Relaxed point defects in YNbO4 (C2/c)

Each is one defect in a periodic cell, named by the atoms that it adds and removes. Nearby atoms may have rearranged, and its site needn't be the most stable one. Unless it was free, the lattice is the bulk crystal's, which may come from another functional.

One Y vacancy (Nb10O40Y9, charge -3), loosely relaxed in r2SCAN:
59
Lattice="7.2411 5.4922 3.7761 7.2411 -5.4922 3.7761 3.2286 5.4922 -7.6013" pbc="T T T"
O 4.203 5.111 -6.488
O 5.688 3.152 -5.103
O 6.168 5.87 -4.895
Y 7.779 4.04 -4.732
Nb 4.252 4.328 -4.748
O 2.829 3.12 -4.479
O 11.07 7.827 -3.246
O 7.442 2.468 -3.107
O 11.486 5.166 -3.084
O 4.571 5.098 -2.994
Nb 6.181 1.183 -2.879
Nb 9.624 6.688 -2.877
O 7.764 5.166 -2.67
O 11.805 2.466 -2.643
O 4.652 2.267 -2.493
O 8.179 7.827 -2.507
O 9.881 5.841 -1.159
O 6.279 0.359 -1.093
O 9.403 3.165 -1.085
Y 7.971 -1.362 -0.989
Y 4.389 4.042 -0.964
Y 11.473 4.04 -1.023
Nb 14.997 4.325 -1.007
Nb 7.957 4.262 -0.948
O 13.08 5.873 -0.859
O 2.497 0.359 -0.835
O 9.654 0.22 -0.702
O 13.563 3.15 -0.653
O 6.462 3.19 -0.546
O 4.126 2.267 0.566
O 11.286 2.304 0.602
O 15.04 5.111 0.733
O 4.599 -0.394 0.789
O 8.198 5.152 0.756
Nb 9.768 1.229 0.885
Y 6.191 1.403 0.947
Y 13.345 1.41 0.939
Y 9.828 6.895 0.902
Nb 2.598 1.183 0.952
O 7.824 -0.34 1.091
O 11.423 5.1 1.059
O 8.284 2.315 1.303
O 9.558 -2.303 2.394
O 5.952 3.119 2.55
O 13.096 3.174 2.503
O 10.013 0.366 2.604
Nb 8.064 -1.23 2.796
Y 8.05 4.128 2.835
Nb 11.634 4.312 2.812
O 6.619 -2.329 2.932
O 6.141 0.349 3.008
O 13.247 0.365 3.019
O 10.169 3.176 3.12
O 14.977 2.315 4.32
Nb 13.492 1.229 4.737
Y 9.917 1.411 4.684
O 11.448 -0.394 4.842
O 11.975 2.304 5.023
O 13.606 0.219 6.324

One Nb vacancy (Nb9O40Y10, charge -5), loosely relaxed in r2SCAN:
59
Lattice="7.2411 5.4922 3.7761 7.2411 -5.4922 3.7761 3.2286 5.4922 -7.6013" pbc="T T T"
O 4.132 5.296 -6.503
Nb 4.125 4.052 -5.006
O 6.294 5.977 -4.974
O 5.819 3.234 -4.867
Y 7.89 4.157 -4.74
O 2.634 3.08 -4.373
O 7.569 2.376 -3.174
O 4.316 5.018 -3.16
O 11.721 5.126 -3.01
Nb 6.086 1.285 -2.873
Y 9.622 1.419 -2.875
O 7.958 8.234 -2.9
O 11.29 8.237 -2.849
O 7.524 5.125 -2.739
O 11.675 2.376 -2.571
O 4.561 2.299 -2.465
O 9.351 3.108 -1.349
O 6.257 0.359 -1.139
Y 7.89 -1.47 -1.047
O 9.564 0.249 -0.957
Y 4.386 4.078 -0.962
Y 11.355 4.159 -1.009
Nb 8.031 4.432 -1.04
O 13.428 3.233 -0.882
O 9.637 5.642 -0.921
O 2.522 0.36 -0.785
O 12.95 5.978 -0.776
Nb 15.122 4.05 -0.743
O 6.55 3.206 -0.627
O 11.241 2.246 0.488
O 4.214 2.299 0.543
O 4.65 -0.367 0.768
Y 13.394 1.478 0.839
O 15.114 5.295 0.752
Nb 9.863 0.993 0.85
Nb 2.687 1.286 0.949
Y 6.358 1.402 0.928
O 7.916 5.115 0.862
Y 9.659 6.893 0.922
O 8.101 -0.377 0.989
O 11.368 5.127 1.085
O 8.482 2.244 1.288
O 6.144 3.078 2.45
O 13.029 3.17 2.447
O 9.466 -2.287 2.478
O 10.106 0.39 2.69
O 6.378 0.149 2.771
Nb 11.63 4.351 2.814
Nb 7.988 -1.058 2.893
O 13.15 0.39 2.938
Y 8.13 4.023 2.898
O 6.667 -2.383 3.202
O 10.231 3.169 3.179
O 14.775 2.244 4.34
Nb 13.394 0.994 4.778
Y 9.863 1.477 4.79
O 11.702 -0.476 5.013
O 12.016 2.244 5.143
O 13.696 0.248 6.584

One Nb vacancy (Nb9O40Y10, charge -4, atomic moments summing to 0.8 μB), loosely relaxed in r2SCAN:
59
Lattice="7.2411 5.4922 3.7761 7.2411 -5.4922 3.7761 3.2286 5.4922 -7.6013" pbc="T T T"
O 4.112 5.257 -6.509
O 5.794 3.243 -4.981
O 6.268 5.955 -4.973
Nb 4.14 4.136 -4.918
Y 7.888 4.146 -4.75
O 2.67 3.1 -4.382
O 7.549 2.353 -3.209
O 4.377 5.04 -3.148
O 11.73 5.104 -3.012
Nb 6.089 1.25 -2.861
Y 9.623 1.415 -2.874
O 7.999 8.182 -2.856
O 11.246 8.191 -2.893
O 7.513 5.102 -2.736
O 4.584 2.311 -2.494
O 11.699 2.356 -2.535
O 9.342 3.091 -1.347
O 6.277 0.349 -1.125
Y 7.908 -1.446 -1.015
Y 4.386 4.058 -0.964
Y 11.359 4.147 -0.999
Nb 8.031 4.421 -1.038
O 9.599 0.27 -0.929
O 9.646 5.625 -0.918
O 2.503 0.35 -0.8
O 13.459 3.24 -0.756
Nb 15.108 4.142 -0.845
O 12.977 5.956 -0.779
O 6.539 3.207 -0.616
O 11.233 2.26 0.516
O 4.192 2.314 0.575
O 4.628 -0.36 0.754
O 15.134 5.247 0.757
Nb 9.82 1.051 0.876
Nb 2.686 1.251 0.936
Y 6.324 1.4 0.939
Y 13.365 1.43 0.853
O 7.912 5.138 0.855
Y 9.692 6.891 0.913
O 8.105 -0.354 0.998
O 11.392 5.134 1.096
O 8.441 2.278 1.288
O 13.054 3.162 2.445
O 9.476 -2.286 2.47
O 6.106 3.099 2.459
O 10.112 0.392 2.676
O 6.369 0.133 2.769
Nb 11.632 4.323 2.813
Nb 7.986 -1.069 2.892
Y 8.113 4.042 2.875
O 13.143 0.392 2.954
O 6.676 -2.402 3.201
O 10.212 3.162 3.174
O 14.816 2.28 4.341
Nb 13.436 1.054 4.752
Y 9.878 1.445 4.776
O 11.636 -0.45 4.997
O 12.023 2.259 5.114
O 13.659 0.269 6.556

One interstitial O atom (Nb10O41Y10, charge -2), loosely relaxed in r2SCAN:
61
Lattice="7.2411 5.4922 3.7761 7.2411 -5.4922 3.7761 3.2286 5.4922 -7.6013" pbc="T T T"
O 4.071 5.171 -6.453
O 5.661 3.102 -4.994
O 6.217 5.813 -4.951
Y 7.767 4.042 -4.818
Nb 4.245 4.295 -4.715
O 2.759 3.188 -4.408
O 7.582 2.332 -3.205
O 11.041 7.818 -3.172
O 4.624 5.036 -3.015
O 11.549 5.169 -3.049
Nb 6.067 1.254 -2.83
Y 9.645 1.379 -2.828
Nb 9.633 6.656 -2.846
O 7.757 5.096 -2.696
O 11.751 2.353 -2.621
O 4.617 2.406 -2.509
O 8.19 7.79 -2.471
O 9.371 3.095 -1.258
O 6.399 0.416 -1.139
O 9.849 5.8 -1.108
Y 4.374 4.128 -0.975
Nb 7.914 4.262 -0.967
Nb 15.054 4.348 -0.97
Y 7.892 -1.386 -0.934
O 2.457 0.37 -0.862
Y 11.47 4.05 -0.823
O 6.029 5.843 -0.828
O 13.231 5.85 -0.804
O 9.514 0.368 -0.711
O 6.437 3.164 -0.678
O 13.638 3.192 -0.646
O 11.498 2.007 0.1
O 4.094 2.332 0.56
O 4.575 -0.335 0.705
O 8.04 5.182 0.727
O 15.326 5.113 0.786
Nb 2.682 1.149 0.924
Y 6.148 1.376 0.931
Y 13.392 1.365 0.885
Nb 9.823 1.494 0.875
Y 9.796 6.939 0.904
O 7.669 -0.448 1.125
O 11.606 5.399 1.056
O 8.113 2.253 1.259
O 10.162 3.54 1.296
O 9.538 -2.235 2.424
O 12.96 3.179 2.397
O 10.077 0.554 2.536
O 5.975 3.155 2.506
Y 8.184 4.002 2.744
Nb 11.472 4.283 2.714
Nb 8.035 -1.195 2.831
O 6.136 0.336 3.027
O 6.632 -2.356 3.199
O 10.129 3.283 3.665
O 14.914 2.32 4.354
Nb 13.499 1.139 4.711
Y 9.948 1.405 4.76
O 11.613 -0.336 4.85
O 12.076 2.281 5.114
O 13.725 0.328 6.464

One interstitial O atom (Nb10O41Y10, charge -1, atomic moments summing to 0.9 μB), loosely relaxed in r2SCAN:
61
Lattice="7.2411 5.4922 3.7761 7.2411 -5.4922 3.7761 3.2286 5.4922 -7.6013" pbc="T T T"
O 4.049 5.171 -6.478
O 5.663 3.106 -4.998
O 6.16 5.815 -4.941
Y 7.758 4.054 -4.792
Nb 4.244 4.303 -4.741
O 2.766 3.176 -4.444
O 7.554 2.325 -3.159
O 11.078 7.812 -3.209
O 11.584 5.155 -3.095
O 4.533 5.088 -3.028
Nb 6.06 1.207 -2.879
Nb 9.624 6.693 -2.878
Y 9.634 1.39 -2.838
O 7.735 5.111 -2.704
O 11.739 2.349 -2.637
O 4.623 2.358 -2.531
O 8.17 7.815 -2.508
O 9.395 3.132 -1.224
O 9.865 5.822 -1.168
O 6.227 0.328 -1.144
Y 4.381 4.11 -0.987
Y 11.524 4.076 -1.017
Nb 7.908 4.268 -0.977
Nb 15.063 4.329 -0.985
Y 7.908 -1.399 -0.948
O 2.507 0.397 -0.861
O 13.201 5.845 -0.854
O 9.519 0.354 -0.761
O 6.042 5.836 -0.825
O 6.44 3.157 -0.672
O 13.632 3.179 -0.683
O 11.424 2.144 0.18
O 4.107 2.345 0.576
O 8.103 5.167 0.727
O 4.594 -0.315 0.78
O 15.239 5.149 0.775
Nb 2.697 1.163 0.923
Y 6.166 1.389 0.934
Nb 9.811 1.406 0.873
Y 13.357 1.384 0.882
Y 9.794 6.925 0.875
O 11.538 5.28 0.968
O 7.73 -0.41 1.098
O 8.151 2.264 1.198
O 10.163 3.373 1.781
O 9.545 -2.246 2.406
O 5.997 3.14 2.531
O 12.99 3.157 2.455
O 10.08 0.538 2.565
Nb 11.618 4.388 2.744
Nb 8.04 -1.21 2.8
Y 8.159 4.041 2.79
O 6.154 0.332 3.017
O 6.62 -2.351 3.19
O 10.177 3.412 3.789
O 14.919 2.324 4.366
Nb 13.503 1.14 4.711
Y 9.962 1.393 4.739
O 11.626 -0.356 4.85
O 12.076 2.266 5.126
O 13.721 0.312 6.464

One interstitial O atom (Nb10O41Y10, charge -3, atomic moments summing to 0.9 μB), loosely relaxed in r2SCAN:
61
Lattice="7.2411 5.4922 3.7761 7.2411 -5.4922 3.7761 3.2286 5.4922 -7.6013" pbc="T T T"
O 4.069 5.169 -6.453
O 5.645 3.109 -4.987
O 6.206 5.81 -4.937
Y 7.763 4.046 -4.826
Nb 4.232 4.312 -4.702
O 2.763 3.175 -4.403
O 7.576 2.33 -3.21
O 11.029 7.808 -3.184
O 4.621 5.04 -2.998
O 11.54 5.166 -3.043
Nb 6.062 1.243 -2.828
Y 9.646 1.39 -2.814
Nb 9.629 6.631 -2.848
O 7.768 5.103 -2.72
O 11.759 2.341 -2.628
O 4.615 2.402 -2.499
O 8.203 7.79 -2.472
O 9.384 3.084 -1.275
O 6.401 0.411 -1.138
O 9.843 5.79 -1.1
Y 4.385 4.12 -0.967
Nb 7.918 4.284 -0.964
Nb 15.05 4.359 -0.969
Y 7.889 -1.399 -0.939
O 2.452 0.373 -0.868
Y 11.453 4.036 -0.821
O 6.032 5.842 -0.831
O 13.25 5.857 -0.816
O 9.538 0.348 -0.716
O 6.423 3.165 -0.652
O 13.64 3.196 -0.65
O 11.51 2.002 0.093
O 4.085 2.336 0.562
O 4.569 -0.324 0.728
O 15.32 5.117 0.79
O 8.019 5.197 0.757
Nb 2.69 1.123 0.923
Y 6.139 1.381 0.918
Y 13.402 1.374 0.896
Nb 9.829 1.506 0.879
Y 9.799 6.926 0.907
O 11.616 5.397 1.024
O 7.682 -0.448 1.115
O 8.108 2.241 1.279
O 10.144 3.545 1.28
O 9.54 -2.232 2.417
O 13.008 3.178 2.365
O 5.968 3.163 2.504
O 10.065 0.555 2.554
Y 8.19 4.002 2.745
Nb 11.48 4.273 2.704
Nb 8.041 -1.186 2.826
O 6.151 0.332 3.011
O 6.637 -2.35 3.191
O 10.104 3.303 3.687
O 14.921 2.32 4.353
Nb 13.503 1.133 4.71
O 11.619 -0.329 4.847
Y 9.942 1.42 4.753
O 12.074 2.284 5.113
O 13.709 0.337 6.477

One interstitial Y atom (Nb10O40Y11, charge +3), loosely relaxed in r2SCAN:
61
Lattice="7.2411 5.4922 3.7761 7.2411 -5.4922 3.7761 3.2286 5.4922 -7.6013" pbc="T T T"
O 4.116 5.135 -6.468
O 5.69 3.094 -5.037
O 6.173 5.747 -4.977
Y 7.803 3.985 -4.825
Nb 4.277 4.312 -4.699
O 2.829 3.171 -4.449
O 7.58 2.31 -3.226
O 11.028 7.78 -3.235
O 11.46 5.079 -3.074
Y 6.312 6.843 -3.136
O 4.569 5.13 -2.951
Nb 6.129 1.179 -2.905
Y 9.621 1.383 -2.895
Nb 9.622 6.58 -2.895
O 7.786 5.077 -2.717
O 4.668 2.309 -2.556
O 11.663 2.31 -2.564
O 8.214 7.779 -2.554
Y 7.929 -1.434 -1.067
O 6.23 0.37 -1.139
O 9.343 3.027 -1.134
Nb 14.967 4.312 -1.092
O 9.827 5.754 -1.15
Y 4.387 3.902 -0.983
Y 11.442 3.985 -0.966
O 9.542 0.267 -0.941
Nb 7.947 4.315 -0.926
O 2.545 0.368 -0.827
O 13.555 3.093 -0.757
O 13.074 5.748 -0.816
O 6.483 3.2 -0.656
O 6.21 5.95 -0.72
O 4.106 2.308 0.588
Nb 9.499 1.238 0.697
O 11.193 2.169 0.662
O 15.128 5.134 0.676
O 4.623 -0.286 0.812
O 8.135 5.215 0.821
Y 9.853 6.935 0.846
Nb 2.645 1.179 0.939
O 7.88 -0.277 0.99
Y 6.162 1.443 0.965
O 11.396 5.208 0.998
O 8.202 2.437 1.226
O 12.98 3.256 2.387
O 9.534 -2.292 2.467
O 9.809 0.46 2.529
O 5.946 3.175 2.481
Nb 8.07 -1.176 2.736
Y 11.63 1.572 2.794
Nb 11.629 4.598 2.794
O 6.674 -2.461 2.949
Y 8.087 4.058 2.877
O 6.188 0.265 2.961
O 10.278 3.255 3.2
O 15.054 2.439 4.364
O 11.448 -0.362 4.761
Nb 13.76 1.236 4.888
Y 9.703 1.351 4.942
O 12.067 2.168 4.926
O 13.718 0.269 6.529

One interstitial Y atom (Nb10O40Y11, charge +2, atomic moments summing to 0.9 μB), loosely relaxed in r2SCAN:
61
Lattice="7.2411 5.4922 3.7761 7.2411 -5.4922 3.7761 3.2286 5.4922 -7.6013" pbc="T T T"
O 4.113 5.132 -6.485
O 5.662 3.112 -5.022
O 6.149 5.75 -4.963
Y 7.797 3.984 -4.831
Nb 4.249 4.34 -4.694
O 2.828 3.167 -4.435
O 7.568 2.304 -3.23
O 11.017 7.789 -3.247
Y 6.31 6.876 -3.118
O 11.442 5.083 -3.049
Nb 6.12 1.171 -2.905
Y 9.622 1.384 -2.895
Nb 9.624 6.573 -2.894
O 7.802 5.084 -2.741
O 11.675 2.304 -2.561
O 4.657 2.3 -2.548
O 8.228 7.789 -2.542
O 9.347 3.05 -1.179
O 6.242 0.369 -1.142
Nb 14.997 4.339 -1.095
O 9.819 5.765 -1.136
Y 7.932 -1.433 -1.049
Y 4.388 3.886 -0.983
Y 11.448 3.984 -0.96
O 9.588 0.256 -0.934
Nb 7.949 4.324 -0.941
O 2.536 0.369 -0.824
O 13.584 3.111 -0.772
O 13.098 5.749 -0.828
O 6.248 5.927 -0.783
O 6.49 3.193 -0.658
O 11.233 2.208 0.631
O 4.117 2.299 0.583
Nb 9.545 1.216 0.734
O 15.133 5.132 0.694
O 4.614 -0.288 0.811
O 11.745 -0.336 0.848
O 8.146 5.192 0.818
Nb 2.653 1.171 0.94
Y 9.825 6.927 0.86
O 7.868 -0.301 0.993
Y 6.191 1.434 0.951
O 11.404 5.206 1
O 8.229 2.419 1.247
O 12.995 3.247 2.393
O 9.527 -2.299 2.467
O 5.949 3.167 2.47
O 9.766 0.435 2.595
Nb 8.068 -1.167 2.751
Y 11.628 1.538 2.788
Nb 11.629 4.573 2.793
O 6.198 0.274 2.949
Y 8.086 4.058 2.86
O 6.669 -2.442 2.989
O 10.264 3.246 3.19
O 15.025 2.418 4.342
O 11.516 -0.336 4.74
Nb 13.709 1.215 4.852
Y 9.706 1.382 4.929
O 12.023 2.207 4.951
O 13.671 0.257 6.521

One interstitial Nb atom (Nb11O40Y10, charge +5), loosely relaxed in r2SCAN:
61
Lattice="7.2411 5.4922 3.7761 7.2411 -5.4922 3.7761 3.2286 5.4922 -7.6013" pbc="T T T"
O 4.103 5.138 -6.483
O 6.114 5.698 -4.995
O 5.716 2.981 -4.92
Y 7.77 4.041 -4.816
Nb 4.242 4.208 -4.802
O 2.736 3.112 -4.559
O 11.13 7.818 -3.185
O 7.619 2.393 -3.141
O 11.562 5.057 -3.079
Y 6.247 6.763 -3.144
Nb 6.11 1.328 -2.97
Y 9.627 1.369 -2.887
Nb 9.618 6.726 -2.899
O 7.676 5.078 -2.703
O 11.638 2.378 -2.649
O 8.117 7.837 -2.611
O 4.617 2.364 -2.519
O 6.196 0.489 -1.162
O 9.785 5.776 -1.229
O 9.442 3.009 -1.127
Y 7.91 -1.408 -1.043
Nb 4.391 -0.49 -0.988
Y 11.467 4.026 -0.969
Y 4.391 4.071 -0.965
Nb 8.024 4.243 -1.007
Nb 15.009 4.195 -0.97
O 9.474 0.28 -0.943
O 2.585 0.505 -0.794
O 13.522 2.992 -0.833
O 13.099 5.701 -0.756
O 6.491 3.273 -0.614
O 4.156 2.396 0.603
O 11.538 -0.38 0.667
Nb 9.621 1.097 0.74
O 7.984 5.243 0.706
O 15.144 5.154 0.701
O 11.295 2.205 0.805
Y 9.758 7.01 0.808
O 4.688 -0.168 0.876
O 11.268 5.28 0.947
Nb 2.686 1.312 1.015
Y 6.257 1.516 1.005
O 8.032 -0.268 1.123
O 8.395 2.379 1.265
O 9.532 -2.216 2.432
O 12.923 3.45 2.384
O 6.049 3.102 2.602
O 10.213 0.661 2.705
Nb 7.987 -1.277 2.829
Nb 11.625 2.069 2.813
O 6.567 -2.528 2.899
O 13.047 0.671 2.926
Y 8.115 4.081 2.856
O 6.231 0.259 3.039
O 10.336 3.46 3.215
O 14.876 2.389 4.32
O 11.945 2.218 4.811
Nb 13.642 1.133 4.894
O 11.706 -0.367 4.962
Y 9.759 1.255 4.985
O 13.796 0.269 6.552

One interstitial Nb atom (Nb11O40Y10, charge +4, atomic moments summing to 0.9 μB), loosely relaxed in r2SCAN:
61
Lattice="7.2411 5.4922 3.7761 7.2411 -5.4922 3.7761 3.2286 5.4922 -7.6013" pbc="T T T"
O 4.093 5.148 -6.491
O 5.705 3.057 -4.986
O 6.117 5.742 -4.984
Y 7.769 4.048 -4.812
Nb 4.232 4.248 -4.787
O 2.745 3.134 -4.517
O 7.589 2.376 -3.178
O 11.107 7.827 -3.192
Y 6.251 6.83 -3.134
O 11.515 5.096 -3.043
Nb 6.094 1.291 -2.936
Y 9.621 1.391 -2.877
Nb 9.631 6.701 -2.885
O 7.703 5.113 -2.719
O 4.629 2.395 -2.552
O 11.656 2.371 -2.605
O 8.152 7.839 -2.595
O 9.424 3.063 -1.19
O 9.785 5.794 -1.181
O 6.212 0.468 -1.146
Y 7.904 -1.411 -1.026
Y 4.384 4.029 -0.965
Y 11.472 4.045 -0.96
Nb 15.021 4.243 -0.976
Nb 8.009 4.268 -1.01
O 9.502 0.279 -0.932
O 2.569 0.454 -0.804
O 13.543 3.059 -0.796
O 13.124 5.741 -0.785
O 6.493 3.256 -0.63
O 4.143 2.387 0.604
O 11.562 -0.348 0.699
O 11.261 2.235 0.745
O 8.008 5.214 0.724
O 15.159 5.159 0.72
Nb 9.627 1.07 0.777
Y 9.77 6.998 0.84
O 4.657 -0.171 0.859
Nb 2.678 1.279 0.978
Y 6.249 1.51 0.989
O 11.359 5.32 0.976
O 7.975 -0.294 1.098
O 8.386 2.359 1.265
O 12.941 3.398 2.429
O 9.515 -2.244 2.458
O 6.044 3.137 2.564
O 10.101 0.529 2.719
Nb 8.001 -1.233 2.841
Nb 11.601 1.914 2.761
Y 8.12 4.084 2.845
Nb 11.648 4.856 2.803
O 13.082 0.582 2.917
O 6.586 -2.458 2.972
O 6.225 0.294 3.017
O 10.323 3.389 3.165
O 14.889 2.364 4.326
O 11.993 2.236 4.82
O 11.7 -0.353 4.929
Nb 13.62 1.129 4.866
Y 9.787 1.317 4.947
O 13.777 0.297 6.546

O in place of one Y atom (Nb10O41Y9, charge +1), loosely relaxed in r2SCAN:
60
Lattice="7.2411 5.4922 3.7761 7.2411 -5.4922 3.7761 3.2286 5.4922 -7.6013" pbc="T T T"
O 4.302 5.105 -6.454
O 6.236 5.897 -4.901
O 5.796 3.08 -4.795
Y 7.849 4.134 -4.801
Nb 4.293 4.294 -4.731
O 2.826 3.15 -4.419
O 8.77 0.862 -3.174
O 7.859 1.867 -3.192
O 11.089 7.887 -3.104
O 4.507 5.174 -3.032
O 11.468 5.201 -3.042
Nb 5.846 1.11 -2.906
Nb 9.657 6.683 -2.847
O 7.739 5.035 -2.695
O 11.791 2.428 -2.56
O 4.558 2.343 -2.489
O 8.195 7.807 -2.497
Nb 14.991 4.131 -1.323
O 6.359 0.365 -1.229
O 9.349 3.141 -1.1
O 9.795 5.818 -1.092
Y 11.42 4.036 -1.025
Y 4.358 4.13 -1.026
Y 7.991 -1.402 -0.933
Nb 7.957 4.303 -0.919
O 13.136 5.818 -0.875
O 9.638 0.25 -0.784
O 2.592 0.393 -0.812
O 6.46 3.157 -0.709
O 13.572 3.252 -0.503
O 11.266 2.378 0.65
O 15.293 5.115 0.652
O 4.685 -0.318 0.75
O 8.064 5.233 0.837
Nb 9.767 1.254 0.86
Y 6.267 1.446 0.911
Y 13.341 1.424 0.925
O 4.162 2.489 0.861
Y 9.717 6.936 0.948
Nb 2.627 1.217 0.979
O 11.526 5.219 1.047
O 7.857 -0.291 1.063
O 8.324 2.391 1.293
O 9.55 -2.292 2.484
O 6.082 3.118 2.537
O 9.974 0.414 2.592
O 13.093 3.188 2.556
Nb 8.072 -1.158 2.811
Nb 11.636 4.329 2.837
Y 8.106 4.131 2.898
O 6.651 -2.294 2.978
O 6.192 0.401 3.007
O 13.263 0.402 2.984
O 10.192 3.208 3.189
O 14.952 2.392 4.357
O 11.445 -0.337 4.73
Nb 13.488 1.273 4.659
Y 9.904 1.427 4.692
O 11.983 2.329 5.052
O 13.52 0.196 6.307

O in place of one Y atom (Nb10O41Y9, charge -1), loosely relaxed in r2SCAN:
60
Lattice="7.2411 5.4922 3.7761 7.2411 -5.4922 3.7761 3.2286 5.4922 -7.6013" pbc="T T T"
O 4.271 5.074 -6.447
O 5.742 3.098 -4.878
O 6.253 5.911 -4.901
Y 7.808 4.079 -4.78
Nb 4.26 4.314 -4.7
O 2.824 3.122 -4.454
O 7.631 2.08 -3.227
O 11.059 7.855 -3.204
O 11.457 5.183 -3.087
O 4.625 5.132 -2.992
Nb 5.856 1.14 -2.902
O 8.638 1.084 -2.877
Nb 9.631 6.678 -2.87
O 7.759 5.081 -2.676
O 11.833 2.449 -2.555
O 4.546 2.358 -2.514
O 8.197 7.834 -2.493
O 6.286 0.384 -1.197
Nb 15.053 4.326 -1.162
O 9.844 5.823 -1.138
O 9.384 3.135 -1.049
Y 11.461 4.04 -1.031
Y 4.356 4.104 -0.989
Y 7.998 -1.373 -0.93
Nb 7.969 4.285 -0.912
O 13.026 5.857 -0.882
O 2.52 0.362 -0.836
O 6.451 3.192 -0.661
O 9.703 0.199 -0.643
O 13.629 3.295 -0.512
O 4.135 2.33 0.614
O 11.309 2.376 0.646
O 15.223 5.257 0.713
O 4.633 -0.383 0.753
O 8.167 5.197 0.792
Nb 9.772 1.307 0.878
Y 6.209 1.434 0.907
Y 13.365 1.434 0.935
Y 9.717 6.916 0.918
Nb 2.626 1.19 0.958
O 7.776 -0.307 1.059
O 11.485 5.196 1.054
O 8.263 2.368 1.293
O 9.527 -2.273 2.421
O 5.972 3.111 2.508
O 13.109 3.207 2.531
O 9.982 0.41 2.577
Nb 8.037 -1.18 2.774
Nb 11.616 4.295 2.818
O 6.618 -2.324 2.924
Y 8.055 4.145 2.855
O 6.143 0.372 2.996
O 13.243 0.405 3.028
O 10.147 3.184 3.121
O 14.961 2.374 4.33
Nb 13.469 1.288 4.709
Y 9.873 1.436 4.68
O 11.369 -0.39 4.783
O 11.936 2.329 5
O 13.526 0.188 6.259

O in place of one Y atom (Nb10O41Y9, charge -3), loosely relaxed in r2SCAN:
60
Lattice="7.2411 5.4922 3.7761 7.2411 -5.4922 3.7761 3.2286 5.4922 -7.6013" pbc="T T T"
O 4.229 5.078 -6.477
O 5.732 3.112 -5.079
O 6.193 5.84 -4.899
Y 7.811 4.025 -4.744
Nb 4.298 4.309 -4.732
O 2.871 3.116 -4.458
O 7.898 1.941 -3.505
O 11.093 7.806 -3.243
O 11.487 5.138 -3.085
O 4.616 5.093 -2.983
Nb 6.134 1.12 -2.881
Nb 9.64 6.666 -2.862
O 7.086 2.934 -2.737
O 7.844 5.258 -2.651
O 11.775 2.435 -2.645
O 4.632 2.243 -2.454
O 8.22 7.838 -2.503
O 6.378 0.41 -1.107
O 9.376 3.167 -1.083
O 9.923 5.839 -1.134
Y 8.021 -1.374 -0.996
Y 4.393 4.041 -0.95
Y 11.47 4.02 -1.022
Nb 14.999 4.258 -1.035
Nb 7.944 4.287 -0.936
O 13.011 5.851 -0.867
O 2.53 0.337 -0.817
O 9.703 0.217 -0.706
O 13.548 3.092 -0.695
O 6.437 3.287 -0.367
O 4.13 2.252 0.591
O 11.295 2.318 0.622
O 14.983 4.981 0.713
O 4.664 -0.413 0.784
O 8.234 5.159 0.78
Nb 9.784 1.224 0.889
Y 13.375 1.419 0.938
Y 9.845 6.885 0.918
Nb 2.597 1.179 0.964
Y 6.217 1.409 0.962
O 7.865 -0.325 1.071
O 11.544 5.125 1.093
O 8.307 2.307 1.314
O 9.569 -2.312 2.41
O 13.136 3.189 2.496
O 10.026 0.354 2.604
O 5.975 3.082 2.57
O 6.653 -2.339 2.837
Nb 8.086 -1.216 2.776
Y 8.054 4.117 2.841
Nb 11.644 4.271 2.84
O 6.179 0.329 3.002
O 13.263 0.39 3.029
O 10.169 3.161 3.109
O 15.019 2.313 4.299
Nb 13.522 1.253 4.74
Y 9.923 1.392 4.695
O 11.41 -0.413 4.849
O 11.987 2.319 4.948
O 13.588 0.197 6.307

O in place of one Y atom (Nb10O41Y9, charge -5), loosely relaxed in r2SCAN:
60
Lattice="7.2411 5.4922 3.7761 7.2411 -5.4922 3.7761 3.2286 5.4922 -7.6013" pbc="T T T"
O 4.201 5.041 -6.506
O 5.739 3.119 -5.084
O 6.155 5.859 -4.925
Nb 4.322 4.302 -4.732
Y 7.889 3.96 -4.59
O 2.896 3.132 -4.41
O 11.671 5.161 -3.164
O 10.983 7.683 -3.227
O 7.485 2.357 -3.09
O 4.671 5.044 -2.999
Nb 6.17 1.107 -2.873
Nb 9.602 6.401 -2.86
O 11.768 2.394 -2.703
O 9.499 4.201 -2.657
O 7.46 5.23 -2.634
O 4.687 2.235 -2.461
O 8.248 7.717 -2.517
O 6.327 0.32 -1.085
Y 11.349 3.962 -1.138
Y 8.061 -1.431 -1.02
Y 4.436 4.079 -0.978
Nb 8.083 4.216 -1.031
Nb 14.921 4.277 -1.047
O 9.961 5.858 -1.015
O 2.458 0.317 -0.851
O 13.057 5.841 -0.853
O 9.698 0.205 -0.688
O 13.5 3.101 -0.688
O 9.388 2.918 -0.608
O 6.53 3.211 -0.594
O 4.114 2.22 0.507
O 11.34 2.308 0.699
O 15.025 5.032 0.718
O 8.188 5.095 0.72
O 4.571 -0.437 0.772
Nb 9.728 1.316 0.842
Nb 2.599 1.127 0.928
Y 6.169 1.362 0.919
Y 9.866 6.869 0.939
Y 13.339 1.435 0.975
O 7.856 -0.406 1.054
O 11.475 5.069 1.095
O 8.155 2.189 1.499
O 9.583 -2.275 2.384
O 10.09 0.417 2.525
O 5.873 3.091 2.481
O 6.692 -2.518 2.61
O 13.155 3.165 2.564
Nb 8.054 -1.265 2.764
Y 7.969 4.049 2.825
Nb 11.633 4.239 2.819
O 6.147 0.244 2.903
O 13.108 0.453 3.122
O 10.117 3.162 3.107
O 15.099 2.245 4.191
Y 9.898 1.395 4.646
O 11.3 -0.495 4.829
Nb 13.544 1.314 4.77
O 11.933 2.278 5.02
O 13.563 0.171 6.277
